Relaxed structures from a DFT study of interstitial O in amorphous In-Zn oxide (In:Zn = 1:1)

They can include metastable forms and reference structures, such as a clean host or a free molecule. Learned potentials proposed many of the starting structures, and made any amorphous part.

A periodic cell (In36O91Zn36), relaxed in r2SCAN:
163
Lattice="12.8171 0 0 0 12.8171 0 0 0 12.8171" pbc="T T T"
O 6.646 0.563 0.06
O 12.742 1.162 0.062
Zn 6.825 7.355 0.139
In 1.897 2.17 0.187
O 1.248 6.061 0.236
O 11.205 6.129 0.251
O 12.71 8.939 0.327
O 4.025 2.594 0.519
O 4.481 10.4 0.533
In 8.008 2.118 0.793
O 9.805 3.315 0.77
O 7.357 9.132 0.795
Zn 11.375 10.162 0.861
O 1.017 11.372 0.902
In 6.341 11.425 0.981
In 5.448 4.398 1.063
Zn 12.723 7.136 1.099
In 3.079 11.92 1.17
Zn 9.551 12.262 1.198
Zn 2.472 4.987 1.448
O 6.759 5.956 1.363
O 2.686 7.961 1.464
O 1.13 3.608 1.645
Zn 1.28 9.483 1.634
In 9.928 5.123 1.679
O 11.287 11.901 1.912
In 0.249 0.216 2.1
O 2.29 0.907 2.051
O 8.123 11.366 2.145
O 6.323 2.745 2.211
In 4.182 9.026 2.248
O 4.927 12.493 2.285
In 4.392 1.767 2.421
O 9.218 7.003 2.541
O 10.485 9.411 2.535
O 4.002 4.687 2.633
In 8.367 9.174 2.568
O 8.728 1.412 2.843
O 2.675 10.394 2.784
O 0.179 7.907 2.897
Zn 7.498 6.081 3.123
O 5.845 9.698 3.177
O 11.391 5.096 3.263
In 0.159 3.681 3.431
O 8.532 4.424 3.354
O 12.234 1.631 3.493
In 11.054 7.619 3.592
Zn 7.503 2.779 3.742
Zn 8.176 12.581 3.691
In 11.28 10.937 3.802
Zn 10.34 1.543 3.944
Zn 5.16 11.453 3.947
Zn 1.666 7.563 4.058
O 0.372 11.791 4.079
O 4.096 2.06 4.374
In 4.085 5.647 4.404
O 3.706 7.783 4.434
O 6.214 6.477 4.51
O 1.871 5.652 4.559
Zn 5.981 8.39 4.641
O 8.137 8.931 4.625
Zn 2.019 10.789 4.576
O 9.988 12.389 4.616
In 9.887 4.874 4.901
O 6.792 12.075 4.875
Zn 0.146 0.645 5.151
Zn 3.461 0.565 5.306
O 11.218 9.474 5.281
O 3.762 11.491 5.299
O 10.15 2.852 5.438
O 10.438 6.79 5.366
O 6.966 2.148 5.545
O 0.178 3.5 5.484
O 1.459 9.085 5.513
Zn 7.402 10.447 5.703
Zn 5.111 2.751 5.831
O 1.757 0.848 6.034
O 4.845 4.633 6.162
O 5.749 9.501 6.214
In 9.458 8.428 6.298
O 8.299 4.838 6.369
In 1.1 5.09 6.442
Zn 6.94 0.336 6.518
In 3.229 8.258 6.515
In 6.65 5.992 6.561
In 10.216 12.078 6.703
O 11.823 0.599 6.791
In 8.452 2.85 6.88
In 12.626 9.372 6.853
In 11.741 2.746 7.004
O 8.863 10.479 6.984
Zn 4.698 11.104 7.048
O 4.359 1.403 7.134
O 8.784 0.678 7.285
O 2.236 6.601 7.418
O 4.954 6.991 7.382
O 7.818 7.613 7.418
In 2.322 1.704 7.787
O 12.286 4.916 7.827
O 11.011 8.235 7.753
O 3.537 9.779 7.848
O 2.196 3.864 7.867
Zn 5.936 8.663 7.903
O 6.261 11.914 7.861
In 3.869 5.202 8.044
O 11.622 11.011 8.043
O 10.107 3.027 8.271
O 0.879 8.83 8.547
O 0.305 2.07 8.577
Zn 5.526 1.592 8.659
O 7.28 2.488 8.724
Zn 7.842 11.007 8.669
In 11.782 6.729 8.942
In 12.648 12.759 8.933
O 2.028 12.706 8.961
O 4.574 3.398 9.052
Zn 10.756 9.636 9.232
In 9.163 1.389 9.325
Zn 1.905 7.23 9.389
In 2.145 10.337 9.356
In 0.677 3.892 9.546
In 8.195 7.367 9.494
O 6.839 5.729 9.613
O 8.84 9.536 9.663
Zn 10.241 4.193 9.848
O 9.955 6.083 9.808
O 6.163 8.56 9.756
O 3.537 6.091 9.981
O 8.419 12.374 10.025
O 0.528 5.971 10.138
O 11.062 0.629 10.195
Zn 5.334 6.8 10.274
Zn 3.43 0.021 10.447
O 5.205 0.825 10.411
O 5.027 3.624 10.434
In 7.202 3.852 10.406
O 3.78 10.961 10.4
O 11.444 8.31 10.541
O 0.383 11.1 10.52
O 9.089 2.922 10.821
O 2.135 8.53 10.936
O 11.825 3.783 11.01
Zn 6.777 12.666 10.995
O 1.856 3.358 11.222
Zn 3.403 4.438 11.178
Zn 0.241 9.146 11.236
Zn 10.021 12.213 11.239
In 5.005 9.679 11.298
Zn 10.34 7.057 11.627
O 8.412 7.501 11.656
O 6.703 10.853 11.69
In 8.387 9.614 11.753
Zn 5.286 1.915 12.041
Zn 12.755 5.183 11.992
Zn 0.747 12.277 11.986
O 5.055 7.733 12.061
O 2.583 0.28 12.156
In 10.974 2.212 12.154
In 2.955 7.202 12.346
O 6.704 3.382 12.395
O 9.984 10.74 12.436
O 9.514 0.768 12.665
O 3.857 5.335 12.806

A periodic cell (In36O91Zn36), relaxed in HSE06:
163
Lattice="12.8171 0 0 0 12.8171 0 0 0 12.8171" pbc="T T T"
O 6.662 0.582 0.048
O 12.735 1.175 0.072
Zn 6.841 7.362 0.133
In 1.887 2.174 0.199
O 1.262 6.063 0.244
O 11.214 6.122 0.249
O 12.702 8.945 0.339
O 4.014 2.595 0.533
O 4.497 10.46 0.502
In 8.007 2.137 0.794
O 9.79 3.336 0.761
O 7.37 9.137 0.795
Zn 11.348 10.151 0.865
O 1.029 11.383 0.896
In 6.348 11.475 0.956
In 5.448 4.41 1.074
Zn 12.73 7.135 1.104
In 3.076 11.949 1.164
Zn 9.565 12.266 1.195
O 6.743 5.969 1.36
O 2.706 7.993 1.441
Zn 2.479 4.978 1.455
Zn 1.296 9.495 1.609
O 1.142 3.599 1.676
In 9.949 5.124 1.693
O 11.294 11.893 1.919
O 2.279 0.908 2.048
In 0.247 0.206 2.096
In 4.204 9.083 2.147
O 8.109 11.378 2.124
O 6.32 2.752 2.204
O 4.929 12.506 2.269
In 4.398 1.771 2.418
O 9.243 6.996 2.528
O 10.463 9.428 2.545
O 4.013 4.72 2.644
In 8.35 9.189 2.572
O 8.727 1.418 2.842
O 2.695 10.404 2.759
O 0.155 7.871 2.916
Zn 7.499 6.094 3.112
O 5.821 9.675 3.175
O 11.378 5.027 3.274
In 0.136 3.639 3.436
O 8.526 4.436 3.354
O 12.23 1.606 3.491
In 11.029 7.654 3.603
Zn 7.503 2.786 3.739
Zn 8.189 12.577 3.681
In 11.281 10.936 3.807
Zn 5.175 11.456 3.932
Zn 10.335 1.543 3.959
Zn 1.642 7.56 4.098
O 0.373 11.771 4.071
O 4.126 2.039 4.363
In 4.073 5.647 4.424
O 6.209 6.484 4.506
O 3.708 7.768 4.525
O 1.881 5.663 4.608
Zn 5.825 8.379 4.648
O 8.173 8.927 4.609
Zn 2.038 10.773 4.559
O 9.998 12.38 4.62
In 9.872 4.872 4.895
O 6.812 12.056 4.865
Zn 0.147 0.616 5.152
Zn 3.462 0.571 5.321
O 10.414 6.785 5.345
O 11.228 9.463 5.271
O 3.775 11.498 5.282
O 10.146 2.862 5.446
O 0.182 3.484 5.488
O 1.45 9.088 5.522
O 6.974 2.15 5.553
Zn 7.415 10.411 5.676
Zn 5.111 2.749 5.833
O 1.755 0.857 6.027
O 4.834 4.634 6.16
O 5.776 9.493 6.224
In 9.455 8.417 6.296
O 8.279 4.829 6.357
Zn 6.965 0.321 6.502
In 1.108 5.057 6.458
In 6.65 6.003 6.531
In 3.176 8.238 6.565
In 10.217 12.08 6.704
O 11.818 0.596 6.788
In 12.616 9.372 6.849
In 8.447 2.855 6.885
In 11.736 2.739 7
O 8.878 10.477 6.974
Zn 4.715 11.079 7.022
O 4.337 1.425 7.148
O 8.799 0.681 7.287
O 2.232 6.572 7.443
O 4.966 6.959 7.398
O 7.833 7.592 7.431
O 11.024 8.216 7.735
In 2.302 1.698 7.777
O 12.291 4.909 7.822
O 6.267 11.914 7.848
O 2.198 3.851 7.889
Zn 5.927 8.631 7.906
O 3.552 9.765 7.853
In 3.869 5.195 8.048
O 11.629 11.006 8.025
O 10.106 3.029 8.26
O 0.91 8.838 8.51
O 0.297 2.07 8.57
Zn 5.515 1.613 8.668
O 7.286 2.492 8.728
Zn 7.86 11.023 8.653
In 11.769 6.708 8.93
In 12.643 12.752 8.924
O 2.01 12.713 8.955
O 4.607 3.43 9.06
Zn 10.753 9.613 9.215
In 9.172 1.399 9.317
Zn 1.891 7.207 9.407
In 2.145 10.323 9.353
In 8.193 7.369 9.506
In 0.671 3.873 9.554
O 6.866 5.739 9.704
O 8.842 9.539 9.665
Zn 10.248 4.185 9.849
O 9.956 6.081 9.803
O 6.163 8.56 9.764
O 3.542 6.083 9.984
O 8.412 12.399 10.017
O 0.506 5.948 10.127
O 11.059 0.615 10.167
Zn 5.333 6.799 10.294
Zn 3.419 0.005 10.448
O 5.186 0.834 10.418
O 5.032 3.642 10.42
In 7.204 3.845 10.418
O 3.758 10.942 10.412
O 11.461 8.296 10.521
O 0.398 11.097 10.515
O 9.086 2.922 10.81
O 2.121 8.504 10.938
O 11.826 3.768 11.017
Zn 6.766 12.677 10.979
O 1.842 3.371 11.242
Zn 3.405 4.434 11.186
Zn 0.239 9.146 11.243
Zn 9.999 12.241 11.24
In 5.024 9.69 11.281
Zn 10.351 7.053 11.619
O 8.434 7.53 11.655
O 6.711 10.862 11.687
In 8.389 9.626 11.751
Zn 12.765 5.188 11.988
Zn 0.755 12.283 11.983
Zn 5.285 1.927 12.052
O 5.044 7.766 12.075
O 2.58 0.298 12.159
In 10.97 2.229 12.176
In 2.959 7.196 12.347
O 6.7 3.385 12.402
O 9.976 10.751 12.428
O 9.524 0.789 12.676
O 3.866 5.338 12.809

A periodic cell (In36O91Zn36, charge -1, net moment 1 μB), relaxed in r2SCAN:
163
Lattice="12.8171 0 0 0 12.8171 0 0 0 12.8171" pbc="T T T"
O 12.809 1.062 0.079
In 1.882 2.131 0.222
In 8.009 2.383 0.212
O 1.321 6.005 0.211
O 11.256 6.106 0.294
O -0.001 8.966 0.444
O 3.924 2.613 0.528
O 7.872 5.197 0.464
Zn 7.631 7.07 0.488
O 4.678 10.562 0.487
O 9.921 3.144 0.729
O 7.388 8.975 0.762
Zn 11.388 10.192 0.878
In 6.402 11.759 0.924
In 5.692 4.658 0.985
O 1.114 11.339 0.977
Zn 0.037 7.129 1.093
Zn 2.617 4.857 1.34
O 2.949 8.026 1.346
In 3.178 11.943 1.287
In 4.958 8.597 1.437
Zn 9.562 12.755 1.536
In 9.771 5.016 1.551
Zn 1.64 9.473 1.585
O 1.146 3.625 1.652
O 6.134 6.704 1.716
O 11.266 11.929 1.889
O 6.435 2.851 1.957
O 2.301 0.92 2.113
O 8.119 11.437 2.088
In 0.297 0.172 2.164
O 9.034 7.035 2.341
O 5.014 12.659 2.302
In 4.449 1.976 2.419
O 4.138 4.608 2.59
In 8.267 9.317 2.623
O 10.48 9.377 2.553
O 2.933 10.438 2.819
O 8.798 1.321 2.859
O 0.17 7.72 2.947
O 5.866 9.522 3.102
O 11.268 5.06 3.202
Zn 7.407 6.193 3.224
In 10.957 7.423 3.319
O 8.433 4.511 3.352
O 12.238 1.648 3.483
Zn 7.551 2.75 3.542
In 0.179 3.743 3.461
In 11.254 10.927 3.779
Zn 5.002 11.222 3.767
Zn 8.081 12.581 3.8
Zn 10.365 1.519 4.031
Zn 1.654 7.448 4.087
O 0.356 11.774 4.06
O 4.101 2.157 4.379
In 4.049 5.467 4.447
O 1.788 5.417 4.501
Zn 2.024 10.743 4.489
O 6.103 6.487 4.593
Zn 5.407 8.335 4.581
O 8.287 8.958 4.62
O 9.952 12.393 4.595
O 3.537 7.542 4.729
In 9.815 4.909 4.897
O 6.674 11.954 4.863
Zn 0.112 0.65 5.154
Zn 3.475 0.581 5.177
O 10.425 6.864 5.227
O 3.752 11.514 5.273
O 6.997 2.071 5.393
O 10.139 2.893 5.451
O 0.165 3.36 5.521
O 1.384 9.095 5.482
O 11.106 9.932 5.579
Zn 7.323 10.296 5.653
Zn 5.2 2.715 5.847
O 1.776 0.783 5.957
O 4.842 4.578 6.246
O 5.69 9.399 6.169
In 9.503 8.466 6.292
O 8.243 4.831 6.363
Zn 6.954 0.213 6.524
In 1.159 4.903 6.474
In 6.639 6.092 6.6
In 2.958 8.213 6.704
In 10.225 11.941 6.666
O 11.787 0.551 6.792
In 8.405 2.811 6.796
In 12.621 9.449 6.887
Zn 4.708 11.083 6.932
O 8.765 10.459 7.002
In 11.667 2.705 7.059
O 8.791 0.649 7.235
O 4.323 1.478 7.17
O 7.918 7.587 7.423
O 2.191 6.424 7.495
O 4.934 6.938 7.539
In 2.257 1.61 7.728
O 11.087 8.188 7.737
O 12.298 4.804 7.82
O 3.692 9.699 7.927
O 6.229 11.823 7.877
O 2.27 3.755 7.983
Zn 5.652 8.735 7.972
In 3.928 5.147 8.168
O 11.6 11.001 8.194
O 10.022 3.026 8.329
O 1.125 8.812 8.335
O 0.271 2.015 8.594
O 7.188 2.49 8.58
Zn 5.295 1.924 8.732
Zn 7.813 10.922 8.661
In 11.75 6.596 8.884
O 1.987 12.66 8.949
In 12.605 12.726 9.012
In 9.087 1.373 9.289
Zn 10.782 9.581 9.308
Zn 1.829 7.159 9.435
In 2.196 10.283 9.407
O 4.809 3.746 9.546
In 8.221 7.403 9.49
In 0.696 3.81 9.601
O 6.812 5.87 9.691
O 8.866 9.496 9.678
O 9.952 6.027 9.822
O 6.207 8.652 9.777
Zn 10.12 4.122 9.996
O 8.403 12.356 9.973
O 0.48 5.883 10.15
O 3.512 6.184 10.097
In 6.944 3.9 10.171
O 11.018 0.663 10.255
Zn 3.354 0.044 10.422
O 5.104 0.917 10.377
Zn 5.324 6.927 10.356
O 3.817 11.014 10.388
O 11.571 8.221 10.486
O 0.437 11.066 10.558
O 8.796 2.895 10.845
Zn 6.695 12.702 10.8
O 2.048 8.54 10.893
O 11.799 3.706 11.042
Zn 3.624 4.28 11.069
O 1.949 3.314 11.226
Zn 0.216 9.168 11.344
In 5.122 9.813 11.269
Zn 9.954 12.168 11.27
Zn 10.485 7.022 11.609
O 8.609 7.542 11.688
O 6.834 10.96 11.714
In 8.438 9.636 11.782
Zn 12.744 5.128 12.039
Zn 5.1 1.844 12.092
In 11.098 2.034 12.14
O 6.32 3.417 12.079
O 4.962 7.916 12.107
Zn 0.861 12.174 12.052
O 2.65 0.253 12.202
In 2.943 7.137 12.228
O 10.226 10.546 12.19
O 9.495 0.713 12.622
O 6.662 0.728 12.668
O 3.984 5.284 12.699

A periodic cell (In36O91Zn36, charge -1, net moment 1 μB), relaxed in HSE06:
163
Lattice="12.8171 0 0 0 12.8171 0 0 0 12.8171" pbc="T T T"
O 0.006 1.078 0.082
In 1.896 2.14 0.239
In 8.025 2.375 0.21
O 1.316 6.038 0.207
O 11.264 6.097 0.281
O 7.91 5.139 0.55
Zn 7.715 7.103 0.496
O 12.814 8.985 0.453
O 4.689 10.56 0.47
O 3.941 2.614 0.552
O 9.917 3.175 0.683
O 7.38 9.054 0.782
Zn 11.368 10.199 0.876
In 6.41 11.739 0.898
In 5.585 4.618 1.022
O 1.133 11.352 0.958
Zn 0.017 7.145 1.092
O 2.996 8.053 1.324
In 3.187 11.947 1.259
Zn 2.567 4.894 1.362
In 5.026 8.567 1.387
Zn 1.685 9.491 1.548
Zn 9.569 12.771 1.544
In 9.871 4.991 1.607
O 1.131 3.621 1.671
O 6.178 6.609 1.666
O 11.274 11.938 1.892
O 6.391 2.862 1.992
O 2.302 0.914 2.094
O 8.105 11.482 2.094
In 0.308 0.163 2.158
O 9.071 6.989 2.296
O 5.017 12.637 2.268
In 4.447 1.92 2.424
O 4.069 4.656 2.621
In 8.235 9.38 2.624
O 10.446 9.409 2.559
O 2.936 10.482 2.812
O 8.808 1.348 2.862
O 0.11 7.678 2.959
O 5.84 9.478 3.097
O 11.288 5.001 3.247
Zn 7.4 6.176 3.206
In 10.908 7.476 3.331
O 8.456 4.516 3.358
O 12.248 1.635 3.484
Zn 7.55 2.769 3.543
In 0.188 3.71 3.487
Zn 4.959 11.189 3.728
In 11.241 10.95 3.779
Zn 8.069 12.61 3.798
Zn 10.372 1.528 4.043
O 0.342 11.778 4.047
Zn 1.586 7.43 4.125
O 4.108 2.093 4.37
O 1.759 5.43 4.543
In 4.019 5.495 4.47
Zn 2.011 10.756 4.474
O 6.099 6.487 4.592
Zn 5.369 8.326 4.597
O 8.307 8.964 4.597
O 9.949 12.404 4.597
O 3.499 7.551 4.787
In 9.818 4.908 4.908
O 6.674 11.943 4.856
Zn 3.481 0.553 5.228
Zn 0.125 0.651 5.158
O 10.387 6.869 5.208
O 3.757 11.48 5.275
O 6.996 2.08 5.403
O 10.149 2.905 5.465
O 0.212 3.317 5.542
O 1.326 9.108 5.461
O 11.098 9.938 5.562
Zn 7.323 10.286 5.648
Zn 5.18 2.717 5.828
O 1.775 0.719 5.996
O 4.786 4.57 6.219
O 5.718 9.362 6.186
O 8.237 4.812 6.347
In 9.503 8.479 6.29
Zn 6.96 0.207 6.513
In 1.165 4.89 6.496
In 6.679 6.106 6.576
In 2.843 8.253 6.71
In 10.22 11.957 6.66
O 11.777 0.557 6.79
In 8.405 2.807 6.798
In 12.591 9.477 6.886
Zn 4.73 11.042 6.917
O 8.778 10.47 6.987
In 11.668 2.707 7.056
O 8.794 0.657 7.238
O 4.3 1.504 7.184
O 7.983 7.55 7.431
O 2.22 6.422 7.498
O 5.048 6.84 7.628
In 2.239 1.616 7.728
O 11.102 8.185 7.717
O 12.29 4.82 7.786
O 3.692 9.664 7.923
O 6.232 11.817 7.862
O 2.262 3.755 8.008
Zn 5.589 8.694 7.985
In 3.939 5.13 8.16
O 11.603 11.012 8.184
O 10.025 3.024 8.321
O 1.142 8.833 8.284
O 0.26 2.025 8.586
O 7.188 2.501 8.578
Zn 5.294 1.928 8.737
Zn 7.824 10.936 8.652
In 11.735 6.589 8.865
O 1.972 12.691 8.965
In 12.604 12.731 9.002
In 9.096 1.389 9.284
Zn 10.772 9.572 9.295
Zn 1.835 7.129 9.438
In 2.189 10.263 9.418
In 8.221 7.416 9.502
In 0.687 3.796 9.608
O 4.814 3.754 9.558
O 8.863 9.516 9.671
O 6.872 5.87 9.831
O 9.966 6.026 9.813
O 6.204 8.655 9.777
Zn 10.121 4.121 9.995
O 8.405 12.391 9.966
O 0.463 5.863 10.12
O 3.514 6.175 10.098
O 11.03 0.666 10.249
In 6.931 3.888 10.176
Zn 3.365 0.032 10.422
O 5.106 0.931 10.391
Zn 5.335 6.914 10.351
O 3.805 10.994 10.378
O 11.591 8.219 10.459
O 0.456 11.065 10.552
O 8.782 2.899 10.831
Zn 6.703 12.722 10.801
O 2.036 8.52 10.873
O 11.8 3.696 11.039
Zn 3.589 4.303 11.058
O 1.924 3.325 11.245
Zn 0.213 9.171 11.349
In 5.131 9.817 11.254
Zn 9.942 12.189 11.269
Zn 10.496 7.031 11.59
O 8.639 7.581 11.664
O 6.83 10.969 11.684
In 8.431 9.645 11.777
Zn 12.752 5.138 12.027
Zn 0.88 12.195 12.041
Zn 5.132 1.859 12.111
In 11.121 2.035 12.139
O 6.36 3.447 12.116
O 4.952 7.929 12.089
O 2.668 0.272 12.201
In 2.949 7.149 12.23
O 10.205 10.563 12.19
O 9.52 0.736 12.63
O 6.687 0.731 12.681
O 3.945 5.283 12.703

A periodic cell (In36O91Zn36, charge -2), relaxed in r2SCAN:
163
Lattice="12.8171 0 0 0 12.8171 0 0 0 12.8171" pbc="T T T"
O 0.016 1.035 0.069
In 1.883 2.124 0.219
In 8.027 2.589 0.188
O 1.314 6.023 0.212
O 11.259 6.102 0.289
O 3.907 2.605 0.533
O 7.943 4.959 0.543
Zn 7.716 6.934 0.481
O 0 8.982 0.451
O 4.71 10.577 0.493
O 10.041 3.079 0.795
O 7.38 8.968 0.762
Zn 11.377 10.206 0.873
In 6.424 11.807 0.921
In 5.68 4.671 0.999
O 1.132 11.335 0.979
Zn 0.023 7.146 1.089
Zn 2.596 4.85 1.333
O 2.998 8.061 1.332
In 3.197 11.956 1.283
In 5.059 8.557 1.392
Zn 9.545 0.015 1.523
O 1.116 3.623 1.637
In 9.809 4.966 1.582
Zn 1.686 9.483 1.57
O 6.114 6.666 1.716
O 11.246 11.952 1.878
O 6.391 2.863 1.983
O 2.291 0.924 2.118
O 8.133 11.465 2.091
In 0.295 0.161 2.162
O 9.052 7.009 2.338
O 5.015 12.683 2.3
In 4.422 2.008 2.441
O 10.476 9.383 2.543
O 4.09 4.555 2.604
In 8.253 9.319 2.596
O 2.948 10.478 2.837
O 8.794 1.339 2.894
O 0.156 7.706 2.952
O 5.868 9.514 3.105
O 11.276 5.047 3.239
Zn 7.386 6.167 3.185
In 10.94 7.428 3.318
O 8.429 4.505 3.409
O 12.239 1.642 3.489
Zn 7.532 2.756 3.543
In 0.182 3.733 3.467
Zn 4.965 11.199 3.735
In 11.23 10.939 3.768
Zn 8.076 12.582 3.802
Zn 10.365 1.533 4.041
Zn 1.64 7.444 4.09
O 0.339 11.771 4.056
O 4.067 2.146 4.407
In 4.051 5.465 4.434
O 1.769 5.41 4.496
Zn 2.011 10.752 4.494
O 6.106 6.479 4.598
Zn 5.401 8.323 4.565
O 8.311 8.987 4.6
O 9.95 12.403 4.605
O 3.526 7.531 4.726
In 9.807 4.926 4.93
O 6.66 11.963 4.86
Zn 3.474 0.559 5.192
Zn 0.115 0.658 5.155
O 10.427 6.878 5.237
O 3.754 11.497 5.278
O 6.984 2.077 5.409
O 10.15 2.905 5.471
O 0.206 3.307 5.53
O 1.382 9.093 5.481
O 11.107 9.945 5.576
Zn 7.315 10.301 5.628
Zn 5.185 2.713 5.858
O 1.771 0.697 5.991
O 4.832 4.579 6.243
O 5.69 9.392 6.154
In 9.498 8.487 6.287
O 8.25 4.838 6.416
Zn 6.956 0.212 6.52
In 1.157 4.893 6.466
In 6.635 6.096 6.608
In 2.96 8.209 6.702
In 10.222 11.945 6.671
O 11.786 0.552 6.798
In 8.403 2.809 6.803
In 12.617 9.454 6.886
Zn 4.713 11.079 6.927
O 8.753 10.471 6.994
In 11.67 2.704 7.066
O 8.792 0.657 7.238
O 4.314 1.471 7.181
O 7.91 7.607 7.413
O 2.182 6.421 7.489
O 4.919 6.95 7.53
In 2.25 1.605 7.727
O 11.08 8.198 7.735
O 12.289 4.809 7.792
O 3.688 9.701 7.924
O 6.225 11.825 7.873
O 2.262 3.75 7.976
Zn 5.663 8.742 7.957
In 3.919 5.149 8.16
O 11.6 10.999 8.196
O 10.026 3.024 8.343
O 1.123 8.805 8.329
O 0.27 2.016 8.599
O 7.186 2.481 8.585
Zn 5.295 1.901 8.742
Zn 7.804 10.924 8.668
In 11.753 6.599 8.868
O 1.986 12.667 8.967
In 12.605 12.722 9.013
In 9.091 1.386 9.303
Zn 10.773 9.585 9.321
Zn 1.829 7.149 9.436
In 2.194 10.27 9.409
O 4.791 3.738 9.514
In 8.229 7.414 9.48
In 0.705 3.806 9.606
O 6.795 5.882 9.626
O 8.861 9.517 9.682
O 9.961 6.021 9.794
O 6.211 8.679 9.761
Zn 10.129 4.127 10.005
O 8.41 12.37 9.96
In 6.914 3.919 10.143
O 0.475 5.873 10.139
O 3.514 6.179 10.086
O 11.022 0.655 10.251
Zn 5.321 6.951 10.324
Zn 3.369 0.04 10.423
O 5.116 0.909 10.394
O 3.803 11.004 10.398
O 11.576 8.211 10.476
O 0.438 11.055 10.556
O 8.771 2.942 10.85
Zn 6.743 12.752 10.843
O 2.034 8.529 10.888
O 11.808 3.696 11.042
Zn 3.65 4.272 11.077
O 1.962 3.31 11.222
Zn 0.207 9.161 11.35
In 5.149 9.842 11.274
Zn 9.94 12.158 11.277
Zn 10.48 7.011 11.597
O 8.605 7.514 11.637
O 6.859 10.991 11.716
In 8.425 9.6 11.808
O 6.227 3.465 12.03
Zn 12.74 5.126 12.047
Zn 0.882 12.156 12.048
Zn 5.112 1.842 12.118
In 11.126 2.01 12.149
O 4.957 7.925 12.061
O 2.663 0.246 12.203
In 2.948 7.147 12.235
O 10.23 10.519 12.166
O 9.493 0.728 12.588
O 6.717 0.801 12.684
O 3.958 5.289 12.708

A periodic cell (In36O91Zn36, charge -2), relaxed in HSE06:
163
Lattice="12.8171 0 0 0 12.8171 0 0 0 12.8171" pbc="T T T"
O 0.022 1.045 0.07
In 1.886 2.121 0.233
In 8.037 2.622 0.161
O 1.324 6.027 0.209
O 11.261 6.096 0.279
O 3.903 2.596 0.549
Zn 7.734 6.932 0.479
O 12.812 8.983 0.457
O 4.721 10.59 0.487
O 7.949 4.948 0.561
O 10.037 3.09 0.771
O 7.397 8.978 0.77
Zn 11.36 10.203 0.878
In 6.425 11.815 0.912
In 5.674 4.676 1.007
O 1.137 11.341 0.964
Zn 0.023 7.141 1.087
Zn 2.6 4.853 1.345
O 3.014 8.08 1.312
In 3.196 11.963 1.276
In 5.071 8.562 1.378
Zn 9.547 0.028 1.523
Zn 1.701 9.495 1.538
In 9.812 4.962 1.586
O 1.126 3.617 1.663
O 6.122 6.67 1.693
O 11.247 11.951 1.89
O 6.374 2.879 1.992
O 2.275 0.91 2.107
O 8.122 11.473 2.081
In 0.294 0.148 2.157
O 9.066 7 2.328
O 5.013 12.682 2.281
In 4.441 1.993 2.434
O 4.093 4.607 2.619
In 8.245 9.339 2.598
O 10.466 9.392 2.556
O 2.942 10.494 2.82
O 8.8 1.339 2.906
O 0.119 7.656 2.961
O 5.853 9.502 3.1
O 11.259 5.007 3.24
Zn 7.379 6.166 3.171
In 10.914 7.436 3.319
O 8.425 4.511 3.413
O 12.237 1.625 3.488
Zn 7.537 2.759 3.538
In 0.148 3.703 3.461
Zn 4.966 11.201 3.722
In 11.224 10.941 3.774
Zn 8.085 12.572 3.796
O 0.331 11.765 4.049
Zn 10.364 1.528 4.062
Zn 1.599 7.425 4.121
O 4.091 2.115 4.386
O 1.78 5.431 4.541
In 4.038 5.491 4.45
Zn 2.01 10.748 4.477
O 6.104 6.488 4.598
Zn 5.382 8.329 4.576
O 8.328 9.004 4.592
O 9.956 12.395 4.614
O 3.511 7.549 4.764
In 9.797 4.919 4.923
O 6.672 11.952 4.857
Zn 0.117 0.641 5.156
Zn 3.467 0.56 5.209
O 10.399 6.872 5.219
O 3.752 11.495 5.268
O 6.985 2.083 5.423
O 10.145 2.912 5.481
O 0.194 3.326 5.522
O 1.347 9.098 5.473
O 11.11 9.943 5.572
Zn 7.322 10.296 5.647
Zn 5.173 2.718 5.847
O 1.767 0.724 5.996
O 4.798 4.58 6.224
O 5.709 9.374 6.171
In 9.505 8.486 6.281
O 8.237 4.825 6.399
Zn 6.965 0.217 6.51
In 1.161 4.885 6.479
In 6.66 6.113 6.587
In 2.886 8.225 6.707
In 10.223 11.952 6.673
O 11.78 0.556 6.796
In 8.401 2.811 6.807
In 12.601 9.463 6.889
Zn 4.724 11.055 6.905
O 8.777 10.471 6.999
In 11.668 2.711 7.058
O 8.801 0.661 7.242
O 4.298 1.495 7.193
O 7.964 7.574 7.417
O 2.201 6.417 7.495
O 4.985 6.89 7.575
In 2.242 1.615 7.73
O 11.097 8.186 7.719
O 12.288 4.82 7.776
O 6.233 11.815 7.848
O 3.68 9.68 7.911
O 2.253 3.754 7.989
Zn 5.597 8.72 7.976
In 3.927 5.14 8.152
O 11.611 11.004 8.189
O 10.029 3.021 8.335
O 1.137 8.814 8.296
O 0.262 2.029 8.585
O 7.19 2.489 8.586
Zn 7.816 10.936 8.665
Zn 5.296 1.905 8.752
In 11.738 6.586 8.86
O 1.972 12.697 8.973
In 12.608 12.729 9.001
In 9.1 1.394 9.297
Zn 10.767 9.571 9.305
Zn 1.831 7.117 9.443
In 2.189 10.237 9.425
O 4.796 3.747 9.514
In 8.222 7.42 9.486
In 0.7 3.793 9.614
O 6.83 5.886 9.721
O 8.86 9.514 9.688
O 9.963 6.021 9.792
O 6.206 8.685 9.765
Zn 10.131 4.123 10.004
O 8.409 12.392 9.957
In 6.906 3.916 10.143
O 0.457 5.854 10.122
O 3.519 6.169 10.09
O 11.033 0.651 10.236
Zn 5.327 6.947 10.336
Zn 3.376 0.02 10.424
O 5.115 0.908 10.404
O 3.794 10.977 10.391
O 11.584 8.204 10.459
O 0.461 11.048 10.551
O 8.761 2.944 10.835
O 2.024 8.503 10.88
Zn 6.755 12.767 10.861
O 11.809 3.681 11.041
Zn 3.631 4.286 11.073
O 1.949 3.31 11.233
In 5.16 9.85 11.274
Zn 9.938 12.171 11.273
Zn 0.202 9.155 11.354
Zn 10.481 7.011 11.586
O 8.615 7.532 11.64
O 6.864 10.99 11.715
In 8.427 9.603 11.81
O 6.236 3.47 12.034
Zn 12.742 5.132 12.04
Zn 0.897 12.167 12.04
Zn 5.128 1.847 12.132
O 4.946 7.945 12.06
O 2.676 0.251 12.205
In 11.138 2.009 12.152
In 2.957 7.146 12.24
O 10.219 10.526 12.166
O 9.518 0.738 12.586
O 6.738 0.81 12.697
O 3.966 5.289 12.711
